Computed properties of RbAgZnS2 (C2/c)

RbAgZnS2 was built from CsNaZnS2 (C2/c; itself a constructed crystal) by replacing Cs by Rb, then replacing Na by Ag.

How was it computed?
r2SCAN: meta-GGA DFT (our DFT code), gave the structure
HSE06: hybrid DFT (our DFT code), at the r2SCAN geometry
PBEsol: plane-wave DFT (our DFT code), relaxed for itself

Computing times, on virtual CPUs of a shared Intel Xeon server
Method | k-points | One run
r2SCAN (our DFT code) | 5×5×5 | 2.7 min on 1 CPU
PBEsol (our DFT code) | 5×5×5 | 80 s on 1 CPU
MS0 (VASP) | 5×5×5 | not given
r2SCAN+D4+SOC (our DFT code) | 5×5×5 | 2 min on 2 CPUs
HSE06 (our DFT code) | 3×3×3 | 2.1 min on 1 CPU
DD-r2SCANH+SOC (our DFT code) | 3×3×3 | 3.3 min on 6 CPUs
One run is the wall time to compute the 10-atom cell from scratch, at fixed geometry with those k-points, plus any analysis of its bands, orbitals and charges, which differs between methods. One run of DD-r2SCANH+SOC (our DFT code) leaves out the run for its permittivity.

The formation energy's elemental references include the S8 molecule.

What does the calculation predict?
Band gap (eV): r2SCAN gives 1.61, HSE06 gives 2.20, PBEsol gives 1.12
Formation energy (eV/atom): r2SCAN gives −0.870, PBEsol gives −0.721
Volume per atom (Å³): r2SCAN gives 23.99, PBEsol gives 23.14
Mean static permittivity: r2SCAN gives 13.3

In r2SCAN the gap is direct; the valence edge is mainly S p and Ag d. The hybrid DD-r2SCANH+SOC in our DFT code disagrees on the band gap, giving 2.79 eV. Local-orbital rev-vdW-DF2 in the program CP2K has no result, as its relaxation didn't settle in 14 steps.

What is known of its stability?
At 0 K, r2SCAN finds no imaginary vibration at the zone centre.

Where are the atoms?
The crystal is monoclinic (C2/c). Its primitive cell in POSCAR format:
RbAgZnS2
1.0
-5.5627 3.9507 -0.0043
5.5627 3.9507 -0.0043
0 -3.5053 -5.4534
Ag S Zn Rb
2 4 2 2
Direct
0.2373 0.7627 0.25
0.7627 0.2373 0.75
0.7948 0.5731 0.1241
0.2052 0.4269 0.8759
0.4269 0.2052 0.3759
0.5731 0.7948 0.6241
0.5016 0.4984 0.25
0.4984 0.5016 0.75
0.8726 0.1274 0.25
0.1274 0.8726 0.75